Relaxed point defects in Ba16Zn8OsW7O48 (Fm-3m)

Each is one defect in a periodic cell, named by the atoms that it adds and removes. Nearby atoms may have rearranged, and its site needn't be the most stable one. Unless it was free, the lattice is the bulk crystal's, which may come from another functional.

One O vacancy (Ba16O47OsW7Zn8, net moment 4 μB), relaxed in r2SCAN:
79
Lattice="0 -8.1178 -8.1178 0 8.1178 -8.1178 8.1338 0 8.1178" pbc="T T T"
O 0.057 0 -14.275
Zn 0.001 0 -12.178
O 2.133 0 -12.179
O 4.049 0 -10.276
Ba 2.039 -2.042 -10.16
Ba 2.039 2.042 -10.16
O 0.024 0 -10.042
O 0.057 -6.157 -8.118
Zn 0.001 -4.06 -8.118
O 2.133 -4.061 -8.118
O 4.049 -2.159 -8.118
O 0.024 -1.924 -8.118
W 0.044 0 -8.118
O 1.961 0 -8.118
Zn 4.048 0 -8.118
O 6.073 0 -8.118
Os 8.108 0 -8.118
O 0.024 1.924 -8.118
O 4.049 2.159 -8.118
Zn 0.001 4.06 -8.118
O 2.133 4.061 -8.118
O 0.057 6.157 -8.118
O 4.066 -4.073 -6.192
O 0.024 0 -6.194
O 4.066 4.073 -6.192
Ba 1.996 -6.075 -6.075
Ba 2.039 -2.042 -6.076
Ba 6.12 -1.997 -6.12
Ba 2.039 2.042 -6.076
Ba 6.12 1.997 -6.12
Ba 1.996 6.075 -6.075
O 4.049 0 -5.959
O 4.066 -6.192 -4.073
O 1.919 -4.059 -4.059
Zn 4.07 -4.059 -4.059
O 6.196 -4.059 -4.059
W 8.114 -4.059 -4.059
O 8.123 -2.133 -4.054
Zn 0.001 0 -4.058
O 2.133 0 -4.056
O 8.123 2.133 -4.054
O 1.919 4.059 -4.059
Zn 4.07 4.059 -4.059
O 6.196 4.059 -4.059
W 8.114 4.059 -4.059
O 4.066 6.192 -4.073
O 4.066 -1.925 -4.045
W 4.054 0 -4.046
O 5.983 0 -4.02
O 4.066 1.925 -4.045
O 8.123 -4.054 -2.133
O 4.007 0 -2.085
O 8.123 4.054 -2.133
Ba 6.12 -6.12 -1.997
Ba 1.996 -2.043 -2.043
Ba 6.103 -2.037 -2.037
O 0.057 0 -1.961
Ba 1.996 2.043 -2.043
Ba 6.103 2.037 -2.037
Ba 6.12 6.12 -1.997
O 4.066 -4.045 -1.925
O 4.066 4.045 -1.925
W 4.054 -4.046 0
O 5.983 -4.02 0
O 4.007 -2.085 0
Zn 4.252 0 0
O 6.241 0 0
O 4.007 2.085 0
W 4.054 4.046 0
O 5.983 4.02 0
Ba 6.103 -2.037 2.037
Ba 6.103 2.037 2.037
O 8.123 -4.054 2.133
O 4.007 0 2.085
O 8.123 4.054 2.133
W 4.054 0 4.046
O 5.983 0 4.02
O 8.123 -2.133 4.054
O 8.123 2.133 4.054
